Relaxed crystal structures

Li2ThCl6 (P-31m), relaxed in r2SCAN+rVV10:
{"group": "P-31m", "cell": {"a": 6.405, "c": 6.009}, "sites": [["Li", "2d", "1/3", "2/3", 0.5], ["Th", "1a", 0, 0, 0], ["Cl", "6k", 0.3432, 0, 0.2596]]}

Li2ThBr6 (P-31m), relaxed in r2SCAN+rVV10:
{"group": "P-31m", "cell": {"a": 6.821, "c": 6.352}, "sites": [["Li", "2d", "1/3", "2/3", 0.5], ["Th", "1a", 0, 0, 0], ["Br", "6k", 0.3417, 0, 0.2567]]}

Rb2ThCl6 (P-3m1), relaxed in r2SCAN+rVV10:
{"group": "P-3m1", "cell": {"a": 7.43, "c": 5.78}, "sites": [["Rb", "2d", "1/3", "2/3", 0.2604], ["Th", "1a", 0, 0, 0], ["Cl", "6i", 0.1752, 0.8248, 0.7501]]}

Li2ThCl6 (P312), relaxed in r2SCAN+rVV10:
{"group": "P312", "cell": {"a": 6.519, "c": 5.891}, "sites": [["Li", "1c", "1/3", "2/3", 0], ["Li", "1f", "2/3", "1/3", 0.5], ["Th", "1a", 0, 0, 0], ["Cl", "6l", 0.34, -0.0075, 0.2521]]}

Li2ThCl6 (P-31m), relaxed in r2SCAN+U:
{"group": "P-31m", "cell": {"a": 6.459, "c": 6.053}, "sites": [["Li", "2d", "1/3", "2/3", 0.5], ["Th", "1a", 0, 0, 0], ["Cl", "6k", 0.3408, 0, 0.2589]]}

Na2ThCl6 (P-31m), relaxed in r2SCAN+rVV10:
{"group": "P-31m", "cell": {"a": 6.774, "c": 6.19}, "sites": [["Na", "2d", "1/3", "2/3", 0.5], ["Th", "1a", 0, 0, 0], ["Cl", "6k", 0.3274, 0, 0.2471]]}

Li2ThCl6 (C2/m), relaxed in r2SCAN+rVV10:
{"group": "C2/m", "cell": {"a": 6.374, "b": 11.141, "c": 6.696, "beta": 111.15}, "sites": [["Li", "4h", 0, 0.1665, 0.5], ["Th", "2a", 0, 0, 0], ["Cl", "4i", 0.7575, 0, 0.2569], ["Cl", "8j", 0.2398, 0.1709, 0.2683]]}
